Relaxed structures: F-43m BP(100) on P4/nmm LaOF(001)

8 cells of BP(100) on 5 of LaOF(001), with [001] along [120]; the film is strained by +0.2% and +0.2% in the plane and −0.1% along its normal. The learned potential PET-MAD placed the film on the substrate, for up to three pairs of terminations. DFT then relaxed up to 6 Å on each side of the interface, with the rest of the substrate held and the rest of the film rigid, and the same atoms of each slab alone.

The interface (80 B, 40 F, 40 La, 40 O and 80 P atoms), relaxed in r2SCAN+rVV10:
280
Lattice="4.0587 8.1174 0 -8.1174 4.0587 0 0 0 60.48" pbc="T T F"
F -8.092 4.056 7.676
F -4.033 4.056 7.676
F 0.025 4.056 7.676
F -4.033 8.115 7.676
F 0.025 8.115 7.676
La -0.001 2.022 9.032
La -4.06 6.081 9.032
La -0.001 6.081 9.032
La -4.06 10.14 9.032
La -0.001 10.14 9.032
O -2.03 2.029 10.187
O -6.089 6.087 10.187
O -2.03 6.087 10.187
O 2.029 6.087 10.187
O -2.03 10.146 10.187
O -0.001 0.001 10.427
O -4.059 4.059 10.427
O -0.001 4.06 10.427
O -4.059 8.118 10.427
O -0.001 8.118 10.427
La -6.094 4.058 11.566
La -2.035 4.058 11.566
La 2.024 4.058 11.566
La -2.035 8.117 11.566
La 2.024 8.117 11.566
F 0 0 13.227
F -2.029 2.029 13.227
F -4.059 4.059 13.227
F 0 4.059 13.227
F -6.088 6.088 13.227
F -2.029 6.088 13.227
F 2.029 6.088 13.227
F -4.059 8.117 13.227
F 0 8.117 13.227
F -2.029 10.147 13.227
La -4.059 2.029 14.871
La 0 2.029 14.871
La -4.059 6.088 14.871
La 0 6.088 14.871
La -4.059 10.147 14.871
O 0 0 16.126
O -2.029 2.029 16.126
O -4.059 4.059 16.126
O 0 4.059 16.126
O -6.088 6.088 16.126
O -2.029 6.088 16.126
O 2.029 6.088 16.126
O -4.059 8.117 16.126
O 0 8.117 16.126
O -2.029 10.147 16.126
La -6.088 4.059 17.38
La -2.029 4.059 17.38
La 2.029 4.059 17.38
La -2.029 8.117 17.38
La 2.029 8.117 17.38
F 0 0 19.024
F -2.029 2.029 19.024
F -4.059 4.059 19.024
F 0 4.059 19.024
F -6.088 6.088 19.024
F -2.029 6.088 19.024
F 2.029 6.088 19.024
F -4.059 8.117 19.024
F 0 8.117 19.024
F -2.029 10.147 19.024
La -4.059 2.029 20.668
La 0 2.029 20.668
La -4.059 6.088 20.668
La 0 6.088 20.668
La -4.059 10.147 20.668
O 0 0 21.923
O -2.029 2.029 21.923
O -4.059 4.059 21.923
O 0 4.059 21.923
O -6.088 6.088 21.923
O -2.029 6.088 21.923
O 2.029 6.088 21.923
O -4.059 8.117 21.923
O 0 8.117 21.923
O -2.029 10.147 21.923
La -6.088 4.059 23.177
La -2.029 4.059 23.177
La 2.029 4.059 23.177
La -2.029 8.117 23.177
La 2.029 8.117 23.177
F 0 0 24.821
F -2.029 2.029 24.821
F -4.059 4.059 24.821
F 0 4.059 24.821
F -6.088 6.088 24.821
F -2.029 6.088 24.821
F 2.029 6.088 24.821
F -4.059 8.117 24.821
F 0 8.117 24.821
F -2.029 10.147 24.821
La -4.062 6.11 26.42
La -0.011 2.021 26.509
La -4.022 2.056 26.46
La 0.003 6.078 26.492
La -4.041 10.159 26.483
O -2.073 6.108 27.539
O -1.996 10.146 27.648
O -4.013 4.104 27.671
O 0.043 8.15 27.705
O 4.046 8.098 27.741
O -2 2.023 27.812
O 0.037 4.033 27.765
O -6.084 6.126 27.768
O 2.04 6.101 27.811
O -4.064 8.147 27.793
La -6.002 4.054 28.903
La -1.969 8.047 28.933
La -2.002 4.154 29.027
La -6.066 8.132 28.969
La 1.973 8.127 28.994
F -0.616 6.118 29.635
F -3.918 2.675 30.025
F -3.776 6.092 30.084
F 0.251 0.865 30.328
F -2.017 10.119 30.358
B -0.798 10.476 31.153
B -3.144 6.338 31.359
B -0.501 0.525 31.499
P -1.433 2.016 32.004
B 1.256 4.463 31.995
P -6.329 6.828 31.98
P -3.367 8.066 31.984
P -0.236 8.892 32.024
P -4.379 10.946 32.018
P -5.349 3.977 32.056
P -2.281 4.864 32.053
P 0.738 6.131 32.057
B 0.186 2.388 33.181
B -3.844 4.413 33.223
B -0.821 5.453 33.216
B -4.84 7.472 33.208
B -1.803 8.471 33.168
B 1.216 9.497 33.216
B -2.796 11.521 33.179
B 2.292 6.489 33.274
P -3.343 2.894 34.346
P -0.294 3.922 34.33
P -7.39 4.923 34.319
P -4.341 5.944 34.34
P -1.312 6.974 34.33
P -2.308 9.995 34.312
P 1.75 8.002 34.36
P -5.341 8.998 34.355
B -1.813 3.408 35.469
B 1.237 4.426 35.464
B -5.873 5.446 35.465
B -2.823 6.459 35.471
B 0.216 7.481 35.467
B 3.273 8.494 35.478
B -3.819 9.495 35.472
B -0.802 10.516 35.469
P -1.295 1.896 36.606
P -5.363 3.921 36.599
P -2.314 4.936 36.6
P 0.727 5.956 36.597
P -6.374 6.967 36.6
P -3.323 7.98 36.606
P -0.289 8.997 36.603
P -4.336 11.022 36.601
B 0.223 2.403 37.735
B -3.836 4.433 37.735
B -0.792 5.447 37.735
B 2.252 6.462 37.735
B -4.85 7.477 37.735
B -1.806 8.491 37.735
B 1.238 9.506 37.735
B -2.821 11.535 37.735
P -3.328 2.911 38.866
P -0.284 3.925 38.866
P -7.387 4.94 38.866
P -4.343 5.955 38.866
P -1.299 6.969 38.866
P 1.745 7.984 38.866
P -5.358 8.999 38.866
P -2.314 10.013 38.866
B -1.806 3.418 39.997
B 1.238 4.433 39.997
B -5.865 5.447 39.997
B -2.821 6.462 39.997
B 0.223 7.477 39.997
B 3.267 8.491 39.997
B -3.836 9.506 39.997
B -0.792 10.521 39.997
P -1.299 1.896 41.128
P -5.358 3.925 41.128
P -2.314 4.94 41.128
P 0.73 5.955 41.128
P -6.372 6.969 41.128
P -3.328 7.984 41.128
P -0.284 8.999 41.128
P -4.343 11.028 41.128
B 0.223 2.403 42.259
B -3.836 4.433 42.259
B -0.792 5.447 42.259
B 2.252 6.462 42.259
B -4.85 7.477 42.259
B -1.806 8.491 42.259
B 1.238 9.506 42.259
B -2.821 11.535 42.259
P -3.328 2.911 43.389
P -0.284 3.925 43.389
P -7.387 4.94 43.389
P -4.343 5.955 43.389
P -1.299 6.969 43.389
P 1.745 7.984 43.389
P -5.358 8.999 43.389
P -2.314 10.013 43.389
B -1.806 3.418 44.52
B 1.238 4.433 44.52
B -5.865 5.447 44.52
B -2.821 6.462 44.52
B 0.223 7.477 44.52
B 3.267 8.491 44.52
B -3.836 9.506 44.52
B -0.792 10.521 44.52
P -1.299 1.896 45.651
P -5.358 3.925 45.651
P -2.314 4.94 45.651
P 0.73 5.955 45.651
P -6.372 6.969 45.651
P -3.328 7.984 45.651
P -0.284 8.999 45.651
P -4.343 11.028 45.651
B 0.223 2.403 46.782
B -3.836 4.433 46.782
B -0.792 5.447 46.782
B 2.252 6.462 46.782
B -4.85 7.477 46.782
B -1.806 8.491 46.782
B 1.238 9.506 46.782
B -2.821 11.535 46.782
P -3.328 2.911 47.913
P -0.284 3.925 47.913
P -7.387 4.94 47.913
P -4.343 5.955 47.913
P -1.299 6.969 47.913
P 1.745 7.984 47.913
P -5.358 8.999 47.913
P -2.314 10.013 47.913
B -1.807 3.417 49.041
B 1.239 4.433 49.041
B -5.866 5.447 49.041
B -2.82 6.462 49.041
B 0.222 7.476 49.041
B 3.269 8.491 49.041
B -3.837 9.505 49.041
B -0.79 10.521 49.041
P -1.296 1.893 50.165
P -5.355 3.923 50.165
P -2.313 4.944 50.164
P 0.733 5.952 50.165
P -6.372 6.973 50.164
P -3.325 7.982 50.165
P -0.284 9.002 50.164
P -4.342 11.032 50.164
B 0.223 2.406 51.306
B -3.836 4.435 51.306
B -0.79 5.446 51.307
B 2.252 6.464 51.306
B -4.849 7.475 51.307
B -1.807 8.494 51.306
B 1.239 9.504 51.307
B -2.82 11.534 51.307
P -3.46 2.867 52.496
P -0.148 3.97 52.504
P -7.519 4.897 52.496
P -4.207 5.999 52.504
P -1.431 6.926 52.496
P 1.881 8.029 52.504
P -5.489 8.956 52.496
P -2.178 10.058 52.504
B -1.806 3.422 52.779
B -5.864 5.451 52.779
B 0.224 7.481 52.779
B -3.835 9.51 52.779

The strained slab of F-43m BP(100) alone (80 B and 80 P atoms), relaxed in r2SCAN+rVV10:
160
Lattice="4.0587 8.1174 0 -8.1174 4.0587 0 0 0 34.56" pbc="T T F"
B -0.782 0.396 6.815
B -4.84 2.425 6.814
B 1.248 4.455 6.815
B -2.811 6.485 6.814
P -1.336 2.059 6.992
P -5.395 4.089 6.992
P -2.256 4.822 6.991
P 0.694 6.119 6.992
P -6.315 6.851 6.991
P -3.365 8.148 6.992
P -0.227 8.88 6.991
P -4.286 10.909 6.991
B -2.812 1.413 8.23
B 0.233 2.429 8.23
B -6.871 3.443 8.23
B -3.826 4.458 8.23
B -0.782 5.473 8.23
B 2.262 6.487 8.23
B -4.841 7.502 8.23
B -1.797 8.516 8.23
P -3.314 2.938 9.358
P -0.28 3.949 9.358
P -7.372 4.967 9.358
P -4.339 5.978 9.359
P -1.284 6.997 9.359
P 1.75 8.007 9.359
P -5.342 9.026 9.358
P -2.309 10.036 9.358
B -0.781 0.398 10.489
B -4.841 2.428 10.489
B -1.796 3.442 10.496
B 1.248 4.457 10.489
B -5.855 5.472 10.496
B -2.811 6.487 10.489
B 0.233 7.501 10.496
B -3.826 9.53 10.496
P -1.288 1.92 11.623
P -5.347 3.95 11.623
P -2.304 4.965 11.623
P 0.741 5.979 11.623
P -6.362 6.995 11.623
P -3.318 8.008 11.623
P -0.274 9.024 11.623
P -4.333 11.053 11.623
B -2.811 1.414 12.756
B 0.233 2.428 12.756
B -6.87 3.443 12.756
B -3.825 4.458 12.756
B -0.781 5.472 12.756
B 2.263 6.487 12.756
B -4.84 7.502 12.756
B -1.796 8.516 12.756
P -3.318 2.936 13.887
P -0.274 3.95 13.887
P -7.377 4.965 13.887
P -4.333 5.98 13.887
P -1.289 6.994 13.887
P 1.755 8.009 13.887
P -5.348 9.024 13.887
P -2.303 10.038 13.887
B -0.781 0.399 15.017
B -4.84 2.428 15.017
B -1.796 3.443 15.017
B 1.248 4.458 15.017
B -5.855 5.472 15.017
B -2.811 6.487 15.017
B 0.233 7.502 15.017
B -3.825 9.531 15.017
P -1.289 1.921 16.148
P -5.348 3.95 16.148
P -2.304 4.965 16.148
P 0.741 5.98 16.148
P -6.362 6.994 16.148
P -3.318 8.009 16.148
P -0.274 9.024 16.148
P -4.333 11.053 16.148
B -2.811 1.414 17.279
B 0.233 2.428 17.279
B -6.87 3.443 17.279
B -3.825 4.458 17.279
B -0.781 5.472 17.279
B 2.263 6.487 17.279
B -4.84 7.502 17.279
B -1.796 8.516 17.279
P -3.318 2.936 18.41
P -0.274 3.95 18.41
P -7.377 4.965 18.41
P -4.333 5.98 18.41
P -1.289 6.994 18.41
P 1.755 8.009 18.41
P -5.348 9.024 18.41
P -2.303 10.038 18.41
B -0.781 0.399 19.541
B -4.84 2.428 19.541
B -1.796 3.443 19.541
B 1.248 4.458 19.541
B -5.855 5.472 19.541
B -2.811 6.487 19.541
B 0.233 7.502 19.541
B -3.825 9.531 19.541
P -1.289 1.921 20.672
P -5.348 3.95 20.672
P -2.304 4.965 20.672
P 0.741 5.98 20.672
P -6.362 6.994 20.672
P -3.318 8.009 20.672
P -0.274 9.024 20.672
P -4.333 11.053 20.672
B -2.811 1.414 21.803
B 0.233 2.428 21.803
B -6.87 3.443 21.803
B -3.825 4.458 21.803
B -0.781 5.472 21.803
B 2.263 6.487 21.803
B -4.84 7.502 21.803
B -1.796 8.516 21.803
P -3.318 2.936 22.933
P -0.274 3.95 22.933
P -7.377 4.965 22.933
P -4.333 5.98 22.933
P -1.289 6.994 22.933
P 1.755 8.009 22.933
P -5.348 9.024 22.933
P -2.303 10.038 22.933
B -0.78 0.399 24.061
B -4.839 2.428 24.061
B -1.797 3.442 24.062
B 1.249 4.457 24.061
B -5.856 5.472 24.062
B -2.809 6.487 24.061
B 0.232 7.501 24.062
B -3.827 9.53 24.062
P -1.286 1.919 25.185
P -5.345 3.948 25.185
P -2.303 4.969 25.185
P 0.743 5.977 25.185
P -6.362 6.998 25.185
P -3.315 8.007 25.185
P -0.274 9.027 25.185
P -4.332 11.057 25.185
B -2.81 1.412 26.327
B 0.233 2.431 26.326
B -6.868 3.441 26.327
B -3.826 4.46 26.326
B -0.78 5.471 26.327
B 2.262 6.489 26.326
B -4.839 7.5 26.327
B -1.797 8.519 26.326
P -3.45 2.892 27.516
P -0.138 3.995 27.525
P -7.509 4.922 27.516
P -4.197 6.024 27.525
P -1.42 6.951 27.516
P 1.891 8.054 27.525
P -5.479 8.98 27.516
P -2.167 10.083 27.525
B -1.796 3.447 27.799
B -5.854 5.476 27.799
B 0.234 7.506 27.799
B -3.825 9.535 27.799

The interface (80 B, 40 F, 40 La, 40 O and 80 P atoms), relaxed in r2SCAN+rVV10:
280
Lattice="4.0587 8.1174 0 -8.1174 4.0587 0 0 0 60.48" pbc="T T F"
F -8.092 4.056 6.762
F -4.033 4.056 6.762
F 0.025 4.056 6.762
F -4.033 8.115 6.762
F 0.025 8.115 6.762
La -0.001 2.022 8.118
La -4.06 6.081 8.118
La -0.001 6.081 8.118
La -4.06 10.14 8.118
La -0.001 10.14 8.118
O -2.03 2.029 9.273
O -6.089 6.087 9.273
O -2.03 6.087 9.273
O 2.029 6.087 9.273
O -2.03 10.146 9.273
O -0.001 0.001 9.513
O -4.059 4.059 9.513
O -0.001 4.06 9.513
O -4.059 8.118 9.513
O -0.001 8.118 9.513
La -6.094 4.058 10.652
La -2.035 4.058 10.652
La 2.024 4.058 10.652
La -2.035 8.117 10.652
La 2.024 8.117 10.652
F 0 0 12.313
F -2.029 2.029 12.313
F -4.059 4.059 12.313
F 0 4.059 12.313
F -6.088 6.088 12.313
F -2.029 6.088 12.313
F 2.029 6.088 12.313
F -4.059 8.117 12.313
F 0 8.117 12.313
F -2.029 10.147 12.313
La -4.059 2.029 13.957
La 0 2.029 13.957
La -4.059 6.088 13.957
La 0 6.088 13.957
La -4.059 10.147 13.957
O 0 0 15.212
O -2.029 2.029 15.212
O -4.059 4.059 15.212
O 0 4.059 15.212
O -6.088 6.088 15.212
O -2.029 6.088 15.212
O 2.029 6.088 15.212
O -4.059 8.117 15.212
O 0 8.117 15.212
O -2.029 10.147 15.212
La -6.088 4.059 16.466
La -2.029 4.059 16.466
La 2.029 4.059 16.466
La -2.029 8.117 16.466
La 2.029 8.117 16.466
F 0 0 18.11
F -2.029 2.029 18.11
F -4.059 4.059 18.11
F 0 4.059 18.11
F -6.088 6.088 18.11
F -2.029 6.088 18.11
F 2.029 6.088 18.11
F -4.059 8.117 18.11
F 0 8.117 18.11
F -2.029 10.147 18.11
La -4.059 2.029 19.754
La 0 2.029 19.754
La -4.059 6.088 19.754
La 0 6.088 19.754
La -4.059 10.147 19.754
O 0 0 21.009
O -2.029 2.029 21.009
O -4.059 4.059 21.009
O 0 4.059 21.009
O -6.088 6.088 21.009
O -2.029 6.088 21.009
O 2.029 6.088 21.009
O -4.059 8.117 21.009
O 0 8.117 21.009
O -2.029 10.147 21.009
La -6.088 4.059 22.263
La -2.029 4.059 22.263
La 2.029 4.059 22.263
La -2.029 8.117 22.263
La 2.029 8.117 22.263
F 0 0 23.907
F -2.029 2.029 23.907
F -4.059 4.059 23.907
F 0 4.059 23.907
F -6.088 6.088 23.907
F -2.029 6.088 23.907
F 2.029 6.088 23.907
F -4.059 8.117 23.907
F 0 8.117 23.907
F -2.029 10.147 23.907
La 0.003 2.019 25.539
La 0.022 6.134 25.515
La -4.104 6.083 25.605
La -4.098 10.088 25.563
La -0.005 10.131 25.59
O 0.037 4.11 26.673
O -2.005 6.133 26.663
O 4.037 8.094 26.714
O -2.092 10.081 26.72
O -4.095 4.036 26.836
O -2.009 2.022 26.853
O -6.139 6.06 26.932
O 2.021 6.077 26.934
O -4.108 8.077 26.936
O 0.012 8.119 26.897
La -1.981 4.179 27.955
La -6.176 3.856 28.079
La 1.9 3.997 28.103
La -2.028 8.073 28.123
La 2.111 8.123 28.068
F -0.109 3.315 29.224
F -2.736 6.008 29.281
F -1.139 10.073 29.286
F -4.14 11.44 29.344
F -1.722 1.481 30.395
P 0.106 6.759 30.586
P -2.197 3.002 30.817
P -6.216 5.627 30.756
P -3.967 8.788 30.78
B -7.207 4.803 32.121
B -1.031 6.827 32.099
B 0.915 7.447 32.139
B -5.245 8.817 32.134
B -2.976 9.587 32.142
B -0.992 3.48 32.197
B -5.039 5.503 32.177
B -3.322 2.672 32.287
P -0.099 2.064 33.127
P -1.112 5.157 33.111
P 1.995 6.168 33.126
P -5.128 7.167 33.135
P -2.018 8.211 33.106
P -3.104 11.247 33.135
P -4.185 4.108 33.192
P 0.869 9.125 33.178
B -1.612 1.536 34.285
B -5.661 3.545 34.339
B -2.634 4.671 34.292
B 0.455 5.594 34.26
B -6.679 6.662 34.276
B -3.585 7.669 34.259
B -4.647 10.785 34.296
B -0.611 8.724 34.357
P -2.115 3.106 35.4
P 0.942 4.107 35.427
P -6.174 5.125 35.414
P -3.124 6.169 35.435
P -0.078 7.145 35.407
P -4.118 9.209 35.394
P 2.961 8.182 35.461
P -1.097 10.199 35.496
B -5.646 8.687 36.545
B -3.62 2.604 36.573
B -0.591 3.607 36.55
B -7.686 4.633 36.568
B -4.652 5.644 36.555
B -1.594 6.654 36.559
B 1.431 7.664 36.563
B -2.628 9.698 36.579
P -0.079 2.09 37.693
P -4.138 4.12 37.693
P -1.094 5.134 37.693
P 1.95 6.149 37.693
P -5.153 7.164 37.693
P -2.109 8.178 37.693
P 0.935 9.193 37.693
P -3.123 11.222 37.693
B -1.601 1.583 38.824
B -5.66 3.612 38.824
B -2.616 4.627 38.824
B 0.428 5.642 38.824
B -6.675 6.656 38.824
B -3.631 7.671 38.824
B -0.587 8.686 38.824
B -4.645 10.715 38.824
P -2.109 3.105 39.954
P 0.935 4.12 39.954
P -6.167 5.134 39.954
P -3.123 6.149 39.954
P -0.079 7.164 39.954
P 2.965 8.178 39.954
P -4.138 9.193 39.954
P -1.094 10.208 39.954
B -3.631 2.598 41.085
B -0.587 3.612 41.085
B -7.689 4.627 41.085
B -4.645 5.642 41.085
B -1.601 6.656 41.085
B 1.443 7.671 41.085
B -5.66 8.686 41.085
B -2.616 9.7 41.085
P -0.079 2.09 42.216
P -4.138 4.12 42.216
P -1.094 5.134 42.216
P 1.95 6.149 42.216
P -5.153 7.164 42.216
P -2.109 8.178 42.216
P 0.935 9.193 42.216
P -3.123 11.222 42.216
B -1.601 1.583 43.347
B -5.66 3.612 43.347
B -2.616 4.627 43.347
B 0.428 5.642 43.347
B -6.675 6.656 43.347
B -3.631 7.671 43.347
B -0.587 8.686 43.347
B -4.645 10.715 43.347
P -2.109 3.105 44.478
P 0.935 4.12 44.478
P -6.167 5.134 44.478
P -3.123 6.149 44.478
P -0.079 7.164 44.478
P 2.965 8.178 44.478
P -4.138 9.193 44.478
P -1.094 10.208 44.478
B -3.631 2.598 45.609
B -0.587 3.612 45.609
B -7.689 4.627 45.609
B -4.645 5.642 45.609
B -1.601 6.656 45.609
B 1.443 7.671 45.609
B -5.66 8.686 45.609
B -2.616 9.7 45.609
P -0.079 2.09 46.74
P -4.138 4.12 46.74
P -1.094 5.134 46.74
P 1.95 6.149 46.74
P -5.153 7.164 46.74
P -2.109 8.178 46.74
P 0.935 9.193 46.74
P -3.123 11.222 46.74
B -1.601 1.583 47.87
B -5.66 3.612 47.87
B -2.616 4.627 47.87
B 0.428 5.642 47.87
B -6.675 6.656 47.87
B -3.631 7.671 47.87
B -0.587 8.686 47.87
B -4.645 10.715 47.87
P -2.109 3.106 48.982
P 0.936 4.121 49.019
P -6.167 5.135 48.982
P -3.122 6.15 49.019
P -0.079 7.165 48.982
P 2.965 8.179 49.019
P -4.138 9.194 48.982
P -1.093 10.209 49.019
B -3.589 2.612 50.13
B -0.627 3.599 50.13
B -7.648 4.642 50.13
B -4.686 5.628 50.13
B -1.56 6.671 50.13
B 1.402 7.658 50.13
B -5.618 8.7 50.13
B -2.656 9.687 50.13
P -0.08 2.091 51.285
P -4.138 4.12 51.285
P -1.095 5.136 51.285
P 1.95 6.149 51.285
P -5.154 7.166 51.285
P -2.109 8.179 51.285
P 0.934 9.195 51.285
P -3.125 11.224 51.285
B -1.452 1.137 52.259
B 1.292 3.048 52.26
B -5.511 3.166 52.259
B -2.766 5.077 52.26
B 0.577 5.195 52.259
B 3.322 7.106 52.26
B -3.482 7.225 52.259
B -0.737 9.136 52.26
P 0.916 4.117 53.727
P -3.143 6.146 53.727
P 2.945 8.176 53.727
P -1.113 10.205 53.727

The strained slab of F-43m BP(100) alone (80 B and 80 P atoms), relaxed in r2SCAN+rVV10:
160
Lattice="4.0587 8.1174 0 -8.1174 4.0587 0 0 0 38.4" pbc="T T F"
P -2.134 3.063 7.634
P -6.191 5.087 7.634
P -0.104 7.121 7.634
P -4.162 9.144 7.633
B -3.161 2.706 9.149
B -7.22 4.736 9.15
B -5.157 5.423 9.15
B -1.131 6.765 9.149
B -5.191 8.794 9.149
B -3.129 9.482 9.149
B -1.099 3.394 9.15
B 0.931 7.452 9.15
P -0.102 2.034 10.127
P -4.161 4.063 10.127
P -1.114 5.079 10.127
P 1.928 6.093 10.127
P -5.173 7.109 10.127
P -2.131 8.123 10.126
P 0.915 9.138 10.127
P -3.144 11.167 10.127
B -1.61 1.489 11.279
B -5.669 3.518 11.278
B -2.65 4.61 11.277
B 0.42 5.548 11.279
B -6.709 6.639 11.277
B -3.639 7.577 11.278
B -0.621 8.668 11.277
B -4.68 10.698 11.277
P -2.13 3.05 12.389
P 0.914 4.064 12.438
P -6.189 5.079 12.389
P -3.145 6.093 12.437
P -0.1 7.109 12.39
P 2.943 8.123 12.438
P -4.159 9.138 12.389
P -1.115 10.152 12.438
B -3.643 2.545 13.544
B -0.617 3.554 13.545
B -7.702 4.574 13.544
B -4.676 5.583 13.544
B -1.614 6.604 13.544
B 1.413 7.613 13.545
B -5.673 8.633 13.544
B -2.646 9.642 13.544
P -0.1 2.035 14.676
P -4.159 4.064 14.676
P -1.115 5.079 14.676
P 1.929 6.094 14.676
P -5.173 7.109 14.676
P -2.129 8.123 14.676
P 0.914 9.138 14.676
P -3.144 11.167 14.676
B -1.622 1.528 15.807
B -5.681 3.557 15.807
B -2.637 4.572 15.807
B 0.407 5.587 15.807
B -6.695 6.601 15.807
B -3.651 7.616 15.807
B -0.608 8.63 15.807
B -4.666 10.66 15.807
P -2.13 3.05 16.938
P 0.914 4.064 16.938
P -6.188 5.079 16.938
P -3.144 6.094 16.938
P -0.1 7.109 16.938
P 2.944 8.123 16.938
P -4.159 9.138 16.938
P -1.115 10.153 16.938
B -3.651 2.542 18.068
B -0.608 3.557 18.068
B -7.71 4.572 18.068
B -4.666 5.587 18.068
B -1.622 6.601 18.068
B 1.422 7.616 18.068
B -5.681 8.63 18.068
B -2.637 9.645 18.068
P -0.1 2.035 19.199
P -4.159 4.064 19.199
P -1.115 5.079 19.199
P 1.929 6.094 19.199
P -5.173 7.109 19.199
P -2.129 8.123 19.199
P 0.914 9.138 19.199
P -3.144 11.167 19.199
B -1.622 1.528 20.33
B -5.681 3.557 20.33
B -2.637 4.572 20.33
B 0.407 5.587 20.33
B -6.695 6.601 20.33
B -3.651 7.616 20.33
B -0.608 8.63 20.33
B -4.666 10.66 20.33
P -2.13 3.05 21.461
P 0.914 4.064 21.461
P -6.188 5.079 21.461
P -3.144 6.094 21.461
P -0.1 7.109 21.461
P 2.944 8.123 21.461
P -4.159 9.138 21.461
P -1.115 10.153 21.461
B -3.651 2.542 22.592
B -0.608 3.557 22.592
B -7.71 4.572 22.592
B -4.666 5.587 22.592
B -1.622 6.601 22.592
B 1.422 7.616 22.592
B -5.681 8.63 22.592
B -2.637 9.645 22.592
P -0.1 2.035 23.723
P -4.159 4.064 23.723
P -1.115 5.079 23.723
P 1.929 6.094 23.723
P -5.173 7.109 23.723
P -2.129 8.123 23.723
P 0.914 9.138 23.723
P -3.144 11.167 23.723
B -1.622 1.528 24.854
B -5.681 3.557 24.854
B -2.637 4.572 24.854
B 0.407 5.587 24.854
B -6.695 6.601 24.854
B -3.651 7.616 24.854
B -0.608 8.63 24.854
B -4.666 10.66 24.854
P -2.13 3.051 25.965
P 0.915 4.065 26.002
P -6.188 5.08 25.965
P -3.143 6.095 26.002
P -0.1 7.11 25.965
P 2.945 8.124 26.002
P -4.159 9.139 25.965
P -1.114 10.153 26.002
B -3.61 2.557 27.114
B -0.648 3.544 27.113
B -7.669 4.586 27.114
B -4.707 5.573 27.113
B -1.581 6.616 27.114
B 1.381 7.602 27.113
B -5.639 8.645 27.114
B -2.677 9.632 27.113
P -0.1 2.035 28.268
P -4.159 4.065 28.268
P -1.116 5.081 28.268
P 1.929 6.094 28.268
P -5.175 7.111 28.268
P -2.13 8.123 28.268
P 0.913 9.14 28.268
P -3.146 11.169 28.268
B -1.473 1.081 29.242
B 1.272 2.993 29.243
B -5.532 3.111 29.242
B -2.787 5.022 29.243
B 0.556 5.14 29.242
B 3.301 7.051 29.243
B -3.502 7.17 29.242
B -0.758 9.081 29.243
P 0.895 4.062 30.711
P -3.163 6.091 30.711
P 2.925 8.121 30.711
P -1.134 10.15 30.711
